Relaxed point defects in LiSi2N3 (Cmc21)

Each is one defect in a periodic cell, named by the atoms that it adds and removes. Nearby atoms may have rearranged, and its site needn't be the most stable one. Unless it was free, the lattice is the bulk crystal's, which may come from another functional.

Si in place of one N atom (Li16N47Si33, charge +2, atomic moments summing to 0.5 μB), loosely relaxed in r2SCAN+rVV10:
96
Lattice="0 -10.5479 0 -9.1908 -5.274 0 0 -5.274 -9.5423" pbc="T T T"
Li -9.19 -14.921 -9.534
N -4.593 -14.356 -9.278
N 0 -11.705 -9.293
N -4.598 -9.082 -9.277
N 0 -6.489 -9.263
N -6.415 -16.555 -8.968
N -2.807 -16.55 -8.986
N -7.357 -13.923 -8.999
N -6.383 -11.277 -8.986
N -2.776 -11.282 -8.968
N -1.833 -8.65 -8.998
N -7.37 -19.209 -8.941
N -1.82 -13.935 -8.941
Li 0.001 -6.918 -7.354
Si -7.613 -14.068 -7.281
Si -6.006 -11.421 -7.281
Si -1.577 -8.794 -7.281
Si -3.183 -6.146 -7.281
Si -6.14 -16.702 -7.246
Si -1.775 -14.097 -7.201
Li -4.681 -14.033 -7.239
Si -3.049 -11.428 -7.246
Li 0 -11.389 -7.2
Si -7.414 -8.823 -7.201
Li -4.51 -8.758 -7.237
N -9.19 -14.512 -6.905
N -4.533 -12.078 -6.869
N -4.656 -6.802 -6.868
N -7.397 -17.746 -6.584
N -6.428 -15.11 -6.577
N -3.052 -15.081 -6.578
N -7.26 -12.465 -6.644
N -1.792 -12.472 -6.584
N -6.137 -9.808 -6.578
N -2.762 -9.835 -6.577
N -1.93 -7.192 -6.644
Si -9.189 -10.059 -6.465
N 0 -6.112 -5.053
Si -7.606 -12.246 -4.966
Si -1.585 -6.973 -4.966
Si -7.667 -17.591 -4.852
Si -1.523 -12.317 -4.853
Li -9.189 -14.969 -4.835
Si -6.177 -14.919 -4.848
Si -3.181 -14.928 -4.829
Li -4.575 -12.332 -4.782
Si -6.01 -9.655 -4.829
Si -3.014 -9.645 -4.848
Li -4.615 -7.058 -4.782
N 0 -11.74 -4.48
N -4.676 -14.328 -4.396
N -4.514 -9.054 -4.397
N -6.446 -16.519 -4.201
N -1.872 -13.912 -4.197
N -7.476 -13.834 -4.23
N -6.411 -11.252 -4.206
N -2.743 -11.245 -4.201
N -7.317 -8.637 -4.196
N -1.714 -8.561 -4.23
N -2.78 -5.978 -4.206
Li -9.189 -9.598 -4.108
Si -7.688 -14.017 -2.479
Si -6.119 -11.403 -2.475
Si -3.072 -11.38 -2.485
Si -7.624 -8.741 -2.456
Si -1.501 -8.743 -2.479
Si -6.116 -6.106 -2.485
Si -3.07 -6.129 -2.475
Si -1.565 -3.468 -2.456
Li -4.615 -14.001 -2.372
Li 0 -11.375 -2.418
Li -4.575 -8.728 -2.373
N -9.19 -9.335 -2.161
N -9.19 -14.629 -2.072
N -4.592 -11.976 -2.105
N -4.596 -6.702 -2.105
Li 0 -6.061 -1.94
N -6.426 -15.054 -1.836
N -7.386 -12.428 -1.809
N -1.824 -12.423 -1.818
N -6.411 -9.809 -1.818
N -2.763 -9.78 -1.836
N -1.804 -7.155 -1.809
N -7.365 -7.148 -1.818
N -2.78 -4.534 -1.819
Si -7.659 -12.325 -0.066
Li -4.604 -12.341 -0.058
Si -6.106 -9.689 -0.105
Si -3.079 -9.684 -0.118
Li -4.584 -7.068 -0.057
Si -1.532 -7.052 -0.067
Si -7.644 -7.037 -0.099
Si -6.111 -4.41 -0.118
Si -3.085 -4.415 -0.105
Si -1.546 -1.763 -0.099
Li -9.189 -15.011 -0.049

Si in place of one N atom (Li16N47Si33, charge +4, atomic moments summing to 0.5 μB), loosely relaxed in r2SCAN+rVV10:
96
Lattice="0 -10.5479 0 -9.1908 -5.274 0 0 -5.274 -9.5423" pbc="T T T"
Li -9.168 -15.036 -9.49
Li -0.12 -15.013 -9.473
Li -4.603 -12.312 -9.474
Si -4.6 -17.539 -9.286
N -4.606 -8.815 -9.305
N -9.104 -17.204 -9.153
N -4.611 -14.391 -9.194
N -0.054 -6.436 -9.172
N -6.298 -16.683 -9.032
N -2.922 -16.657 -9.021
N -1.855 -13.961 -8.915
N -7.359 -13.866 -8.919
N -2.739 -11.257 -8.936
N -6.513 -11.08 -8.936
N -1.825 -8.642 -8.904
N -4.603 -6.814 -7.28
Si -6.18 -16.714 -7.215
Si -1.551 -14.063 -7.188
Si -7.662 -14.027 -7.2
Li -4.603 -14.024 -7.182
Si -6.141 -11.36 -7.227
Si -3.058 -11.411 -7.219
Si -1.511 -8.796 -7.181
Si -3.032 -6.159 -7.194
Li -9.185 -11.404 -7.106
Li -0.003 -11.44 -7.106
Si -7.669 -8.808 -7.13
N -4.61 -11.992 -6.975
Li -4.596 -8.814 -6.908
N -9.171 -14.661 -6.843
N -0.024 -4.116 -6.84
N -6.387 -15.116 -6.592
N -7.375 -17.727 -6.519
N -2.82 -15.124 -6.547
N -1.857 -12.475 -6.523
N -7.353 -12.435 -6.543
N -6.397 -9.818 -6.466
N -2.775 -9.827 -6.525
N -1.824 -7.19 -6.533
Li -4.458 -12.304 -5.057
Si -6.127 -15.012 -4.865
Si -7.692 -17.606 -4.79
Si -7.66 -12.3 -4.825
Si -1.548 -12.34 -4.797
Si -6.098 -9.677 -4.758
Si -3.064 -9.689 -4.792
Li -0.009 -9.73 -4.801
Si -1.509 -7.052 -4.801
Si -3.074 -4.431 -4.803
Li -0.001 -4.433 -4.753
N -4.61 -14.354 -4.45
N -9.177 -11.715 -4.44
N -0.028 -11.735 -4.421
N -4.577 -9.057 -4.427
Li -4.599 -7.091 -4.402
N -7.346 -13.92 -4.189
N -1.786 -8.668 -4.154
N -6.408 -6.026 -4.164
N -1.821 -3.402 -4.157
N -6.305 -11.328 -4.103
N -2.862 -11.325 -4.126
N -7.387 -8.658 -4.13
N -2.794 -6.032 -4.148
Li -5.605 -13.182 -3.408
Si -7.721 -14.051 -2.475
Si -3.082 -11.411 -2.394
Li -0.024 -11.377 -2.386
Si -1.518 -8.776 -2.431
Si -7.709 -8.714 -2.414
Si -3.062 -6.155 -2.408
Si -6.134 -6.104 -2.413
Li -0.019 -6.091 -2.398
Si -1.518 -3.522 -2.438
Si -6.188 -11.295 -2.346
Li -4.595 -8.716 -2.348
Li -4.477 -14.238 -2.057
N -0.006 -9.373 -1.994
N -4.608 -6.706 -2.048
N -0.006 -4.083 -1.998
N -7.431 -12.404 -1.879
N -6.395 -15.011 -1.822
N -1.853 -12.476 -1.778
N -2.797 -9.806 -1.783
N -6.422 -9.722 -1.757
N -1.804 -7.184 -1.76
N -7.412 -7.109 -1.762
N -2.765 -4.555 -1.751
N -4.643 -11.96 -1.732
Si -7.618 -12.518 -0.137
Si -6.137 -9.608 -0.057
Si -3.1 -9.649 -0.08
Si -6.283 -4.171 -0.068
Si -1.503 -1.823 -0.082
Si -1.496 -7.09 -0.042
Si -7.702 -6.966 -0.044
Si -3.026 -4.395 -0.04

Si in place of one N atom (Li16N47Si33, charge -2, atomic moments summing to 0.3 μB), loosely relaxed in r2SCAN+rVV10:
96
Lattice="0 -10.5479 0 -9.1908 -5.274 0 0 -5.274 -9.5423" pbc="T T T"
Li -9.186 -20.263 -9.385
N -4.607 -14.359 -9.287
N -9.188 -11.791 -9.336
N -0.006 -11.713 -9.32
N -4.588 -9.078 -9.3
N -7.314 -19.15 -9.003
N -6.408 -16.538 -8.976
N -2.766 -16.536 -8.973
N -7.369 -13.923 -9
N -1.886 -13.879 -9.004
N -6.407 -11.26 -9.002
N -2.783 -11.26 -8.974
N -1.832 -8.638 -8.972
Li -9.185 -11.898 -7.39
Si -6.084 -16.67 -7.253
Si -7.633 -14.06 -7.26
Si -1.585 -14.048 -7.251
Si -6.112 -11.388 -7.265
Si -3.099 -11.409 -7.252
Si -7.53 -8.773 -7.256
Li -4.633 -14.021 -7.244
Li -0.004 -11.448 -7.202
Si -1.548 -8.789 -7.238
Li -4.537 -8.739 -7.245
Si -3.063 -6.108 -7.24
N -9.186 -14.63 -6.908
N -4.604 -12.047 -6.914
N -4.577 -6.757 -6.904
N -7.325 -17.684 -6.601
N -6.376 -15.076 -6.602
N -2.973 -15.031 -6.616
N -7.343 -12.477 -6.635
N -1.861 -12.415 -6.589
N -6.158 -9.757 -6.63
N -2.809 -9.81 -6.591
N -1.83 -7.196 -6.57
Si -9.139 -9.886 -6.445
Si -7.672 -17.606 -4.885
Si -6.143 -14.906 -4.862
Si -3.116 -14.941 -4.874
Si -1.529 -12.338 -4.878
Si -7.736 -12.114 -4.913
Si -6.094 -9.687 -4.877
Si -3.091 -9.684 -4.855
Li -9.172 -14.935 -4.803
Li -4.619 -12.359 -4.837
Li -4.608 -7.074 -4.824
Si -1.522 -7.029 -4.827
N -0.006 -11.733 -4.489
N -4.624 -14.354 -4.428
N -4.583 -9.077 -4.426
N -7.382 -13.848 -4.256
N -6.433 -16.524 -4.224
N -1.911 -13.886 -4.154
N -6.335 -11.281 -4.186
N -2.79 -11.287 -4.21
Li -9.185 -9.863 -4.192
N -1.842 -8.662 -4.216
N -7.277 -8.599 -4.163
N -2.819 -6.002 -4.215
N -0.052 -6.661 -4.142
Si -7.681 -13.993 -2.539
Si -6.091 -11.403 -2.478
Si -3.074 -11.398 -2.488
Si -1.515 -8.755 -2.499
Si -7.628 -8.74 -2.48
Si -6.127 -6.1 -2.509
Si -3.087 -6.124 -2.49
Si -1.548 -3.471 -2.475
Li -9.186 -16.636 -2.393
Li -4.601 -14.001 -2.407
Li -4.594 -8.726 -2.413
Li -0.009 -6.179 -2.225
N -9.184 -14.61 -2.09
N -9.183 -9.332 -2.15
N -4.613 -6.69 -2.091
N -4.577 -11.982 -2.043
N -6.422 -15.052 -1.856
N -7.346 -12.426 -1.819
N -1.828 -12.434 -1.816
N -6.409 -9.804 -1.817
N -2.771 -9.804 -1.834
N -1.863 -7.172 -1.816
N -7.358 -7.148 -1.827
N -2.763 -4.537 -1.812
Si -7.651 -12.308 -0.105
Si -6.12 -9.682 -0.108
Si -3.079 -9.668 -0.116
Si -7.644 -7.04 -0.114
Si -1.55 -7.04 -0.102
Si -6.116 -4.387 -0.137
Si -3.072 -4.404 -0.101
Si -1.541 -1.766 -0.106
Li -4.592 -12.327 -0.006
Li -9.188 -9.672 -0.03
Li -4.594 -7.056 -0.031

Si in place of one N atom (Li16N47Si33, charge -4, atomic moments summing to 0.4 μB), loosely relaxed in r2SCAN+rVV10:
96
Lattice="0 -10.5479 0 -9.1908 -5.274 0 0 -5.274 -9.5423" pbc="T T T"
Li -0.001 -14.974 -9.489
N -0.001 -11.703 -9.375
N -4.597 -14.365 -9.297
N -4.595 -9.088 -9.3
N -0.001 -6.517 -9.348
N -7.348 -19.18 -8.996
N -6.42 -16.548 -8.969
N -2.788 -16.54 -9.01
N -7.363 -13.926 -9.004
N -1.846 -13.907 -9
N -6.405 -11.264 -9.008
N -2.773 -11.275 -8.97
N -1.828 -8.656 -9.006
Li -0.01 -6.678 -7.423
Si -7.627 -14.066 -7.253
Si -6.113 -11.387 -7.265
Si -1.566 -8.796 -7.256
Si -3.078 -6.116 -7.266
Si -6.112 -16.706 -7.243
Si -1.45 -14.117 -7.233
Li -4.615 -14.036 -7.235
Li -0.001 -11.507 -7.223
Si -3.078 -11.438 -7.243
Si -7.727 -8.837 -7.23
Li -4.572 -8.756 -7.239
N 0 -9.367 -6.951
N -4.597 -12.053 -6.935
N -4.595 -6.772 -6.931
N -7.315 -12.496 -6.655
N -1.883 -7.229 -6.657
N -7.347 -17.715 -6.581
N -6.384 -15.102 -6.606
N -2.98 -15.046 -6.629
N -1.843 -12.446 -6.58
N -6.195 -9.768 -6.627
N -2.808 -9.834 -6.607
Si -9.177 -10.145 -6.189
Si -7.662 -17.603 -4.874
Si -3.102 -14.954 -4.89
Si -6.14 -14.898 -4.866
Li -4.626 -12.349 -4.856
Si -1.529 -12.329 -4.875
Si -7.81 -11.961 -4.932
Si -6.084 -9.678 -4.888
Si -3.052 -9.625 -4.867
Li -4.565 -7.071 -4.854
Si -1.378 -6.716 -4.926
Li -9.185 -14.87 -4.828
N -4.617 -14.337 -4.454
N 0 -11.733 -4.477
N -4.57 -9.054 -4.451
N -7.372 -13.857 -4.277
N -1.813 -8.586 -4.28
N -6.415 -16.526 -4.221
N -6.303 -11.272 -4.188
N -2.777 -11.253 -4.222
N -2.874 -5.998 -4.192
N -1.932 -13.861 -4.138
N -7.253 -8.584 -4.139
Li -0.013 -4.677 -4.029
N -9.189 -12.061 -3.885
Si -7.702 -13.958 -2.583
Si -1.487 -8.687 -2.582
Si -6.082 -11.398 -2.488
Si -3.061 -11.361 -2.504
Si -7.625 -8.729 -2.47
Si -6.129 -6.087 -2.503
Si -3.106 -6.124 -2.491
Si -1.564 -3.455 -2.468
Li -4.608 -13.986 -2.433
Li 0 -11.34 -2.404
Li -4.583 -8.71 -2.433
N -9.189 -14.6 -2.089
Li -9.189 -11.447 -2.07
N -9.19 -9.302 -2.122
N -4.559 -11.958 -2.047
N -4.628 -6.682 -2.049
N -6.435 -15.043 -1.861
N -2.756 -9.768 -1.863
N -7.295 -12.435 -1.798
N -1.825 -12.413 -1.824
N -6.411 -9.802 -1.811
N -1.893 -7.163 -1.801
N -7.364 -7.139 -1.822
N -2.779 -4.528 -1.813
Si -7.645 -12.337 -0.1
Si -6.115 -9.691 -0.102
Si -3.059 -9.658 -0.137
Si -1.548 -7.064 -0.102
Si -7.643 -7.04 -0.109
Si -6.133 -4.383 -0.137
Si -3.079 -4.418 -0.104
Si -1.55 -1.767 -0.111
Li -4.592 -12.327 -0.013
Li -4.597 -7.056 -0.007
Li 0 -4.386 0

Si in place of one Li atom (Li15N48Si33, charge +3), loosely relaxed in r2SCAN+rVV10:
96
Lattice="0 -10.5479 0 -9.1908 -5.274 0 0 -5.274 -9.5423" pbc="T T T"
Si -0.01 -14.91 -9.344
N -0.014 -6.202 -9.327
N -4.614 -14.357 -9.216
N -0.013 -11.754 -9.241
N -4.603 -9.085 -9.215
N -7.49 -19.286 -9.06
N -1.725 -14.015 -9.06
N -6.435 -16.563 -8.963
N -2.803 -16.562 -8.96
N -7.434 -13.889 -8.979
N -6.418 -11.285 -8.958
N -2.781 -11.291 -8.964
N -1.781 -8.618 -8.979
N -0.011 -4.169 -7.343
Si -6.141 -16.688 -7.232
Si -7.686 -14.052 -7.237
Si -1.589 -14.063 -7.248
Si -6.115 -11.436 -7.226
Si -3.073 -11.414 -7.232
Li -0.012 -11.385 -7.191
Si -7.625 -8.787 -7.248
Si -1.528 -8.778 -7.237
Si -3.101 -6.163 -7.226
Li -4.637 -14.036 -7.134
Li -4.58 -8.764 -7.134
N -4.59 -12.013 -6.859
N -0.012 -9.372 -6.871
N -4.625 -6.739 -6.857
Li -0.011 -6.178 -6.946
N -7.419 -17.75 -6.602
N -6.447 -15.097 -6.576
N -2.792 -15.099 -6.584
N -7.378 -12.462 -6.567
N -1.797 -12.478 -6.602
N -6.423 -9.825 -6.584
N -2.768 -9.823 -6.576
N -1.838 -7.189 -6.568
Si -7.684 -17.61 -4.855
Si -1.533 -12.337 -4.855
Li -0.012 -9.738 -4.889
Si -6.158 -14.972 -4.844
Si -3.108 -14.968 -4.849
Li -4.604 -12.352 -4.804
Si -7.679 -12.334 -4.835
Si -6.109 -9.694 -4.849
Si -3.059 -9.699 -4.844
Li -4.61 -7.078 -4.804
Si -1.538 -7.061 -4.836
N -4.633 -14.371 -4.478
N -0.013 -11.733 -4.47
N -4.584 -9.097 -4.478
N -0.013 -6.432 -4.515
Li -0.011 -4.456 -4.477
N -7.464 -13.96 -4.15
N -6.412 -11.3 -4.196
N -2.792 -11.309 -4.21
N -7.388 -8.665 -4.207
N -1.752 -8.687 -4.15
N -6.425 -6.035 -4.21
N -2.805 -6.027 -4.196
N -1.827 -3.393 -4.208
Si -6.109 -11.406 -2.475
Si -3.09 -11.434 -2.493
Si -7.674 -8.782 -2.471
Si -6.126 -6.16 -2.493
Si -3.106 -6.132 -2.475
Si -1.541 -3.509 -2.471
Si -7.66 -14.046 -2.416
Li -4.601 -14.02 -2.436
Li -0.013 -11.437 -2.437
Si -1.555 -8.773 -2.416
Li -4.618 -8.745 -2.435
Li -0.013 -6.116 -2.426
N -4.601 -12.012 -2.07
N -4.615 -6.737 -2.07
N -0.012 -4.111 -2.125
N -6.417 -15.108 -1.817
N -7.385 -12.435 -1.821
N -1.809 -12.444 -1.82
N -6.415 -9.806 -1.808
N -2.798 -9.834 -1.817
N -7.408 -7.169 -1.82
N -1.832 -7.163 -1.821
N -2.8 -4.533 -1.807
N -0.012 -9.314 -1.717
Si -7.682 -12.273 -0.119
Si -6.145 -9.668 -0.084
Si -3.146 -9.73 -0.119
Si -7.649 -7.017 -0.106
Si -1.535 -7.001 -0.12
Si -6.071 -4.456 -0.119
Si -3.072 -4.395 -0.084
Si -1.569 -1.745 -0.106
Li -4.606 -12.344 -0.019
Li -4.6 -7.073 -0.018
Li -0.013 -4.443 -0.038

Si in place of one Li atom (Li15N48Si33, charge +2, atomic moments summing to 0.6 μB), loosely relaxed in r2SCAN+rVV10:
96
Lattice="0 -10.5479 0 -9.1908 -5.274 0 0 -5.274 -9.5423" pbc="T T T"
Li -4.647 -17.653 -9.539
N -0.095 -6.3 -9.361
N -9.189 -17.05 -9.229
N -4.594 -14.322 -9.23
N -4.535 -9.14 -9.232
N -1.691 -14.089 -9.052
N -2.845 -16.603 -8.978
N -7.423 -13.856 -8.963
N -2.763 -11.352 -8.973
N -1.774 -8.675 -8.984
N -7.195 -19.076 -8.903
N -6.431 -16.473 -8.946
N -6.47 -11.238 -8.938
Si -6.138 -16.659 -7.222
Si -1.507 -14.092 -7.211
Si -7.68 -14.032 -7.224
Li -4.615 -14.025 -7.151
Si -6.135 -11.401 -7.214
Si -3.082 -11.439 -7.244
Li -0.009 -11.403 -7.177
Li -4.595 -8.764 -7.175
Si -1.525 -8.798 -7.242
Si -7.617 -8.742 -7.217
Si -3.103 -6.168 -7.236
Li -0.01 -6.127 -7.025
N -4.612 -12.011 -6.875
N -9.153 -9.383 -6.915
N -0.002 -9.377 -6.866
N -4.626 -6.735 -6.854
N -7.399 -17.692 -6.559
N -6.423 -15.057 -6.564
N -2.781 -15.109 -6.597
N -1.821 -12.491 -6.609
N -7.4 -12.435 -6.559
N -6.397 -9.801 -6.554
N -2.776 -9.839 -6.592
N -1.831 -7.197 -6.592
Si -3.1 -14.98 -4.86
Si -1.542 -12.35 -4.868
Si -3.082 -9.715 -4.868
Li -0.011 -9.737 -4.876
Si -1.544 -7.064 -4.858
Si -7.685 -17.582 -4.84
Si -6.146 -14.95 -4.835
Li -4.622 -12.352 -4.809
Si -7.694 -12.314 -4.83
Li -9.178 -9.707 -4.784
Si -6.116 -9.679 -4.834
Li -4.626 -7.08 -4.801
N -4.615 -14.368 -4.465
N -0.032 -11.733 -4.469
N -4.585 -9.101 -4.455
N -0.032 -6.444 -4.483
N -6.436 -16.544 -4.177
N -6.434 -11.283 -4.177
N -2.811 -11.323 -4.22
N -1.786 -8.692 -4.199
N -7.377 -8.635 -4.188
N -2.816 -6.045 -4.208
N -1.819 -3.41 -4.219
N -7.443 -13.933 -4.15
Si -3.118 -11.454 -2.503
Li -0.041 -11.484 -2.473
Si -6.136 -11.397 -2.456
Si -7.677 -8.767 -2.468
Si -1.598 -8.791 -2.482
Si -3.101 -6.155 -2.482
Si -6.133 -6.128 -2.462
Si -1.528 -3.535 -2.495
Si -7.655 -14.029 -2.423
Li -4.589 -14.032 -2.403
Li -4.63 -8.741 -2.422
Li -0.015 -6.09 -2.431
N -4.629 -12.018 -2.066
N -4.62 -6.724 -2.064
N -0.002 -4.089 -2.079
N -0.049 -9.381 -1.897
N -6.433 -15.078 -1.773
N -1.854 -12.481 -1.84
N -7.409 -12.427 -1.793
N -2.809 -9.854 -1.826
N -6.415 -9.786 -1.798
N -1.835 -7.205 -1.823
N -7.412 -7.149 -1.808
N -2.766 -4.573 -1.821
Si -7.634 -12.268 -0.062
Si -0.102 -9.775 -0.097
Si -3.146 -9.748 -0.115
Si -6.135 -9.621 -0.077
Si -1.502 -7.059 -0.114
Si -7.669 -7 -0.097
Si -3.034 -4.463 -0.099
Si -6.071 -4.391 -0.06
Si -1.63 -1.816 -0.126
Li -9.182 -9.729 -0.024
Li -4.604 -7.043 -0.005

One interstitial Li atom (Li41N120Si80, charge +1), relaxed in r2SCAN+rVV10:
241
Lattice="9.1908 5.274 9.5423 -9.1908 5.274 9.5423 9.1908 -10.5479 4.7712" pbc="T T T"
Li -0.004 -0.833 2.374
N 0 1.188 2.685
N 1.814 -1.891 2.957
N 2.781 0.75 2.961
Si 7.665 -7.046 4.686
Si 3.073 -4.402 4.686
Si 6.117 -4.409 4.683
Si 1.52 -1.767 4.684
Li 4.59 -1.79 4.75
Si 3.069 0.873 4.686
Li 0 0.848 4.75
N 4.597 -3.814 5.068
N -0.002 -1.178 5.067
N 4.595 1.459 5.072
N 7.374 -8.647 5.345
N 6.407 -6.008 5.343
N 1.813 -3.369 5.341
N 2.776 -0.73 5.339
N 6.417 -0.732 5.347
N -1.82 1.9 5.343
N 1.813 1.908 5.341
Si 7.669 -8.771 7.07
Si 10.711 -8.765 7.071
Si 6.114 -6.143 7.069
Li 9.186 -6.107 7.138
Si 1.52 -3.498 7.068
Li 4.59 -3.476 7.135
Si 7.654 -3.505 7.075
Si 3.063 -0.858 7.065
Si 6.107 -0.864 7.071
Li 0.002 -0.837 7.133
Li -4.581 1.802 7.135
Si -1.522 1.776 7.068
Si 1.521 1.78 7.066
Li 4.596 1.797 7.137
N 4.599 3.822 7.449
N 4.591 -6.733 7.453
N 9.186 -4.067 7.463
N 4.586 -1.446 7.45
N -0.001 1.187 7.451
N -4.601 3.822 7.457
N 7.371 -7.173 7.73
N 11.002 -7.162 7.729
N 2.776 -4.537 7.726
N 6.406 -4.543 7.731
N 1.811 -1.897 7.726
Li 9.042 -0.914 7.706
N -2.78 0.739 7.729
N 2.778 0.741 7.722
N 6.435 0.73 7.732
N -1.82 3.375 7.729
N 1.817 3.381 7.723
N 7.39 3.368 7.726
N 7.331 -1.92 7.757
Si 3.073 0.863 9.445
Si 1.523 3.503 9.446
Li 4.593 -7.07 9.519
Si 7.665 -7.047 9.455
Si 10.709 -7.039 9.454
Si 3.066 -4.408 9.451
Si 6.106 -4.423 9.457
Li 9.183 -4.43 9.53
Si 12.263 -4.405 9.453
Si -1.519 -1.771 9.457
Si 1.521 -1.771 9.453
Li 4.582 -1.796 9.518
Si 7.616 -1.798 9.49
Si 10.719 -1.772 9.468
Li -0.001 0.843 9.512
Si -3.069 0.865 9.456
Si 6.118 0.867 9.457
Li -4.596 3.487 9.526
Si -1.525 3.503 9.454
Li 4.595 3.482 9.512
Si 7.667 3.506 9.459
Li 9.192 0.884 9.583
N 9.185 -6.452 9.839
N 4.589 -3.823 9.84
N 0.001 -1.178 9.841
N 9.167 -1.181 9.777
N -4.593 1.459 9.84
N 4.596 1.459 9.827
N 0 4.093 9.83
N 9.185 4.1 9.851
N 2.773 -6.015 10.116
N 6.402 -6.019 10.116
N 11.968 -6.003 10.111
N 1.812 -3.372 10.114
N 7.363 -3.39 10.13
N 11.003 -3.366 10.113
N -2.779 -0.735 10.113
N 2.78 -0.735 10.111
N 6.394 -0.734 10.128
N -1.815 1.902 10.113
N 1.815 1.898 10.1
N 7.376 1.902 10.114
N 11.009 1.916 10.114
N -2.782 4.54 10.115
N 2.781 4.541 10.105
N 6.407 4.535 10.113
N -6.41 4.554 10.123
Si 3.084 -6.105 11.841
Si 6.116 -6.139 11.843
Si 12.266 -6.134 11.836
Si 15.313 -6.138 11.839
Si 1.522 -3.491 11.841
Si 10.714 -3.5 11.844
Si -3.072 -0.863 11.84
Si 3.069 -0.865 11.838
Si 12.263 -0.858 11.845
Si -1.524 1.774 11.837
Si 1.526 1.759 11.818
Si 7.664 1.777 11.844
Si 10.717 1.783 11.846
Si -6.117 4.425 11.849
Si -3.076 4.413 11.839
Si 3.08 4.415 11.823
Si 6.119 4.415 11.841
Li 9.189 -6.116 11.905
Li 4.597 -3.472 11.905
Si 7.662 -3.508 11.855
Li 13.792 -3.478 11.903
Si 6.107 -0.86 11.854
Li -0.005 -0.839 11.904
Li 9.184 -0.842 11.89
Li -4.592 1.802 11.909
Li 4.595 1.8 11.899
Li -0.005 4.43 11.885
N 0.003 -4.085 12.228
N 9.19 -4.089 12.223
N 4.589 -1.454 12.233
N 13.784 -1.451 12.218
N 0.002 1.19 12.222
N 9.191 1.182 12.208
N -4.597 3.827 12.229
N 4.595 3.828 12.229
N -0.008 6.467 12.17
N 2.789 -4.516 12.502
N 6.404 -4.539 12.503
N 11.975 -4.53 12.493
N 15.608 -4.54 12.501
N -1.818 -1.899 12.501
N 1.808 -1.891 12.499
N 7.374 -1.897 12.495
N 10.999 -1.892 12.491
N -2.778 0.739 12.5
N 2.782 0.738 12.492
N 6.407 0.742 12.502
N 11.973 0.744 12.499
N -1.82 3.375 12.497
N 1.831 3.363 12.469
N 7.374 3.377 12.5
N -2.775 6.015 12.5
N 2.768 6.011 12.498
N 6.409 6.015 12.501
Li -0.144 6.193 14.085
Si 3.072 -4.393 14.232
Si 6.109 -4.409 14.226
Si 12.269 -4.406 14.216
Si 15.312 -4.409 14.225
Si 1.517 -1.767 14.226
Si 7.664 -1.763 14.222
Si 10.711 -1.764 14.22
Si 3.075 0.856 14.218
Si 6.115 0.871 14.229
Si 1.527 3.45 14.167
Si -1.536 3.5 14.218
Si 7.669 3.503 14.226
Si -3.08 6.141 14.224
Si 3.073 6.146 14.215
Si 6.121 6.137 14.226
Li -0.002 -4.421 14.295
Li 9.189 -4.428 14.288
Li 4.591 -1.791 14.297
Li 13.785 -1.792 14.287
Li -0.009 0.835 14.283
Li 9.19 0.845 14.284
Li 4.595 3.482 14.292
N 0.008 4.102 14.539
N 4.594 -3.811 14.617
N 13.789 -3.817 14.605
N -0.005 -1.177 14.613
N 9.188 -1.18 14.607
N 4.589 1.461 14.61
N 4.589 6.719 14.614
N 1.811 -3.366 14.887
N 7.364 -3.365 14.872
N 11.013 -3.367 14.873
N 2.776 -0.734 14.884
N 6.406 -0.731 14.884
N 11.969 -0.732 14.883
N -1.811 1.906 14.888
N 1.806 1.89 14.877
N 7.375 1.903 14.885
N 2.724 4.548 14.904
N 6.41 4.537 14.886
N -1.808 7.173 14.881
N 1.791 7.157 14.904
Li 0.938 5.177 15.695
Si 7.653 -3.487 16.588
Si 10.714 -3.493 16.591
Si 3.067 -0.854 16.611
Si 6.112 -0.854 16.61
Si 12.263 -0.862 16.609
Si 1.515 1.784 16.608
Si 7.671 1.775 16.612
Si 3.109 4.412 16.63
Si 6.136 4.414 16.613
Si -1.511 7.044 16.609
Li 4.592 -3.468 16.68
Li 13.788 -3.478 16.666
Li 9.188 -0.839 16.671
Li 4.602 1.789 16.677
Si 1.554 7.137 16.661
N 4.59 -1.441 16.998
N 9.191 1.18 16.995
N 4.611 3.813 16.999
N 0.036 6.436 16.985
N 7.37 -1.895 17.267
N 11.005 -1.903 17.274
N 6.412 0.743 17.272
N 2.775 0.758 17.267
N 1.797 3.413 17.261
N 7.383 3.377 17.271
N 2.786 6.03 17.267
N 1.812 8.704 17.294
Si 7.66 -1.764 18.992
Si 10.705 -1.771 18.996
Si 6.118 0.869 18.998
Si 3.076 6.153 19.006
Si 1.522 8.804 19.028
Li 4.59 -1.788 19.062
Li 9.189 0.845 19.061
Li 4.603 3.481 19.074
N 9.185 -1.187 19.384
N 4.593 1.459 19.378
N 6.41 -0.736 19.655
N 7.376 1.902 19.658
N 2.769 4.551 19.657
Li 9.184 -0.819 21.448
Si 7.67 1.776 21.384
